Relaxed surfaces of FeCr3Tb4O12 (P-1)

Miller indices refer to the conventional cell with roughly a = 5.3 Å, b = 5.5 Å, c = 7.5 Å, alpha = 90.0°, beta = 90.0°, gamma = 90.0°. A slab's termination, or an adsorbate's site, needn't be the most stable one. Unless it was free, the lattice is the bulk crystal's, which may come from another functional.

A (1-12) slab (12 Cr, 4 Fe, 48 O and 16 Tb atoms, net moment 8 μB), relaxed in r2SCAN+rVV10:
80
Lattice="7.6243 0 0 0.4161 10.7135 0 0 0 25.7521" pbc="T T F"
O 1.914 2.118 7.901
O 5.885 5.782 7.92
O 2.125 7.484 7.946
O 5.328 0.38 7.986
O 7.687 9.165 8.338
Tb 7.704 6.813 8.703
Fe 1.809 3.695 8.818
Tb 4.016 6.759 8.78
O 7.419 3.52 8.898
Cr 5.605 4.169 8.896
O 3.641 4.526 8.913
Cr 1.89 9.119 8.893
Cr 5.908 9.476 8.933
Tb 3.452 1.045 9.036
Tb 7.19 1.255 8.96
O 3.894 9.29 9.228
O 1.367 0.182 9.819
O 5.091 2.433 9.859
O 1.285 5.469 10.003
O 6.062 7.73 9.967
O 6.416 10.472 10.419
O 1.509 8.249 10.53
O 2.085 2.84 10.558
O 5.833 4.951 10.595
O 3.694 6.624 10.987
Tb 3.782 4.157 11.305
Tb 7.758 4.072 11.383
O 3.495 0.651 11.477
Cr 1.608 1.205 11.505
Fe 5.398 1.301 11.5
O 7.358 1.825 11.48
Cr 1.785 6.588 11.546
Cr 5.593 6.65 11.555
Tb 3.451 9.155 11.609
Tb 7.407 9.059 11.818
O 7.5 6.623 12.108
O 5.337 8.34 12.528
O 2.085 4.953 12.605
O 1.503 10.341 12.57
O 4.898 2.783 12.698
O 5.121 5.559 13.147
O 2.308 7.729 13.054
O 5.703 0.171 13.182
O 1.869 2.172 13.224
O 7.33 3.889 13.644
Tb 7.423 1.453 13.934
Tb 3.755 1.357 14.143
Cr 1.613 3.862 14.197
Cr 5.421 3.925 14.207
Cr 5.598 9.307 14.247
O 7.473 8.688 14.272
Fe 1.808 9.211 14.253
O 3.711 9.861 14.275
Tb 3.424 6.355 14.447
Tb 7.072 6.44 14.37
O 3.512 3.889 14.765
O 5.697 2.263 15.222
O 1.373 5.561 15.158
O 5.121 7.673 15.194
O 0.79 0.041 15.333
O 5.921 5.043 15.749
O 1.144 2.782 15.785
O 2.115 8.079 15.893
O 5.839 10.33 15.933
O 3.312 1.223 16.524
Tb 3.754 9.467 16.716
Cr 1.298 1.037 16.819
O 3.565 5.986 16.839
Tb 7.64 9.257 16.793
Cr 5.316 1.394 16.859
Cr 1.601 6.343 16.856
Fe 5.397 6.818 16.934
O 7.411 6.992 16.854
Tb 7.127 3.699 17.049
Tb 3.19 3.754 16.972
O 7.143 1.347 17.414
O 5.081 3.029 17.806
O 1.321 4.73 17.832
O 1.878 10.132 17.766
O 5.292 8.395 17.851

A (-112) slab (12 Cr, 4 Fe, 48 O and 16 Tb atoms, net moment 8 μB), relaxed in r2SCAN+rVV10:
80
Lattice="7.6243 0 0 -0.4171 10.7218 0 0 0 25.6854" pbc="T T F"
O 2.127 0.508 7.911
O 5.895 2.221 7.892
O 1.882 5.819 7.916
O 5.317 7.535 7.952
O -0.342 9.535 8.281
Tb 0.067 1.151 8.662
Tb 4.03 1.228 8.734
Cr 1.762 4.23 8.849
Cr 1.474 9.588 8.841
O 3.64 3.49 8.885
Cr 5.6 3.832 8.878
O 7.426 4.49 8.913
Tb 7.23 6.716 8.941
Fe 5.486 9.166 8.872
Tb 3.437 6.884 9.01
O 3.464 9.429 9.162
O 1.391 7.807 9.806
O 6.056 0.233 9.922
O 1.283 2.527 9.935
O 5.084 5.545 9.896
O 6.024 8.167 10.423
O 2.053 5.096 10.514
O 1.075 10.428 10.466
O 5.83 3.014 10.565
O 3.713 1.337 10.934
Tb 3.8 3.833 11.28
Tb 0.112 3.9 11.364
O 3.519 7.307 11.438
Cr 5.582 1.306 11.513
Fe 1.78 1.395 11.508
O 7.341 6.143 11.484
Cr 5.41 6.686 11.485
Cr 1.612 6.764 11.49
Tb 3.026 9.522 11.551
Tb 6.993 9.621 11.775
O 7.472 1.345 12.065
O 1.102 8.353 12.547
O 4.911 10.334 12.487
O 2.099 3.03 12.587
O 4.901 5.216 12.663
O 2.307 0.195 13.023
O 5.108 2.382 13.099
O 5.688 7.78 13.138
O 1.879 5.799 13.198
O 7.36 4.066 13.621
Tb -0.202 6.512 13.911
Tb 3.765 6.611 14.135
Fe 5.427 4.016 14.178
Cr 1.625 4.105 14.172
O 3.272 8.826 14.247
Cr 1.38 9.447 14.201
Cr 5.179 9.369 14.196
O 7.074 9.99 14.201
Tb 7.096 1.511 14.321
Tb 3.408 1.578 14.405
O 3.495 4.074 14.752
O 1.378 2.398 15.121
O 5.154 0.316 15.171
O 5.716 5.705 15.219
O 0.767 7.966 15.262
O 5.925 2.884 15.75
O 1.152 5.178 15.764
O 1.707 10.588 15.79
O 5.399 8.326 15.88
O 3.327 6.704 16.524
Tb 3.354 9.249 16.676
Tb 7.185 9.417 16.745
O 7.406 0.921 16.772
Cr 5.445 1.181 16.836
Cr 1.608 1.579 16.807
O 3.568 1.921 16.8
Cr 5.317 6.545 16.845
Fe 1.304 6.967 16.813
Tb 3.178 4.183 16.952
Tb 7.141 4.26 17.023
O 7.132 6.598 17.404
O 1.473 8.598 17.734
O 1.313 3.19 17.793
O 5.081 4.903 17.775
O 4.909 10.314 17.77

A (11-2) slab (12 Cr, 4 Fe, 48 O and 16 Tb atoms, net moment 8 μB), relaxed in r2SCAN+rVV10:
80
Lattice="7.6254 0 0 0.4107 10.7167 0 0 0 25.7178" pbc="T T F"
O 1.834 3.111 7.876
O 2.103 8.534 7.922
O 5.968 10.21 7.883
O 6.121 4.936 7.973
O 4.168 6.843 8.341
Tb 4.147 9.178 8.684
Fe 5.786 1.12 8.834
Cr 2.028 1.575 8.833
Tb 7.858 9.287 8.765
O 0.177 0.842 8.87
O 4 1.841 8.884
Cr 5.964 6.549 8.933
Cr 2.332 6.897 8.878
Tb 4.274 4.079 8.956
Tb 0.354 4.228 9.005
O 0.335 6.752 9.214
O 2.431 5.13 9.768
O 6.358 2.911 9.902
O 5.796 8.296 9.953
O 2.941 10.554 9.963
O 5.43 5.549 10.428
O 1.761 2.416 10.494
O 2.715 7.774 10.508
O 5.597 0.331 10.601
O 0.533 9.413 10.967
Tb 7.636 1.171 11.273
Tb 3.693 1.23 11.371
O 4.132 3.476 11.474
Cr 6.033 4.028 11.502
Fe 2.207 4.118 11.477
O 0.276 4.656 11.467
Cr 2.436 9.442 11.526
Cr 6.259 9.382 11.541
Tb 0.755 6.876 11.595
Tb 4.439 6.983 11.81
O 4.345 9.402 12.088
O 6.514 7.705 12.513
O 1.724 0.361 12.57
O 2.726 5.706 12.579
O 6.547 2.539 12.681
O 1.912 8.277 13.037
O 5.733 5.109 13.139
O 6.734 10.455 13.148
O 1.944 3.111 13.205
O 4.113 1.413 13.63
Tb 4.02 3.832 13.908
Tb 7.703 3.94 14.123
Cr 2.2 1.433 14.176
Cr 6.022 1.374 14.192
Fe 6.251 6.698 14.241
Cr 2.425 6.788 14.216
O 4.327 7.339 14.244
O 0.557 6.16 14.251
Tb 4.765 9.585 14.346
Tb 0.823 9.645 14.445
O 0.3 1.403 14.751
O 2.861 10.485 15.117
O 5.744 3.042 15.21
O 6.697 8.4 15.224
O 3.028 5.266 15.289
O 5.518 0.262 15.755
O 2.663 2.519 15.765
O 2.1 7.904 15.816
O 6.027 5.686 15.95
O 0.498 4.064 16.504
Tb 0.479 6.588 16.713
Cr 6.127 3.919 16.84
Cr 2.494 4.266 16.785
Tb 4.185 6.737 16.762
O 4.459 8.974 16.833
O 0.656 9.973 16.848
Cr 6.43 9.241 16.885
Fe 2.672 9.696 16.884
Tb 0.601 1.529 16.953
Tb 4.312 1.637 17.034
O 4.291 3.973 17.377
O 2.337 5.879 17.744
O 2.49 0.606 17.835
O 6.356 2.281 17.796
O 6.625 7.705 17.842

A (010) slab (6 Cr, 2 Fe, 24 O and 8 Tb atoms, net moment 4 μB), relaxed in r2SCAN+rVV10 with the first 16 atoms held:
40
Lattice="5.2422 0 0 -0.0039 7.5429 0 0 0 25.9008" pbc="T T F"
Tb 0.089 1.894 11.19
O 2.077 5.64 11.384
Fe 2.62 0.003 11.564
Cr 2.618 3.775 11.564
O 3.159 1.91 11.743
Tb 5.148 5.656 11.938
O 0.994 0.406 12.674
O 1.019 3.378 12.671
O 3.641 4.177 13.227
O 3.645 7.148 13.253
Tb 2.522 1.894 13.96
O 0.541 5.66 14.151
Cr 5.241 0.005 14.332
Cr 5.239 3.776 14.332
O 4.695 1.893 14.514
Tb 2.714 5.659 14.705
O 3.45 3.933 7.91
O 3.453 7.389 7.908
Tb 2.688 1.888 8.54
O 0.435 5.657 8.595
O 4.834 1.89 8.908
Cr 5.079 3.859 8.862
Cr 5.087 7.459 8.859
Tb 2.615 5.662 9.066
O 1.548 0.395 9.881
O 1.553 3.369 9.92
O 4.239 4.138 10.518
O 4.259 7.181 10.507
O 1.593 0.384 15.354
O 1.621 3.416 15.382
O 4.18 4.156 15.971
O 4.182 7.131 15.971
Tb 5.231 1.889 16.814
Cr 2.466 3.683 17.04
O 2.261 5.632 17.018
Fe 2.447 0.118 17.058
O 3.081 1.896 17.334
Tb 0.073 5.648 17.33
O 0.804 0.14 17.984
O 0.836 3.606 17.976
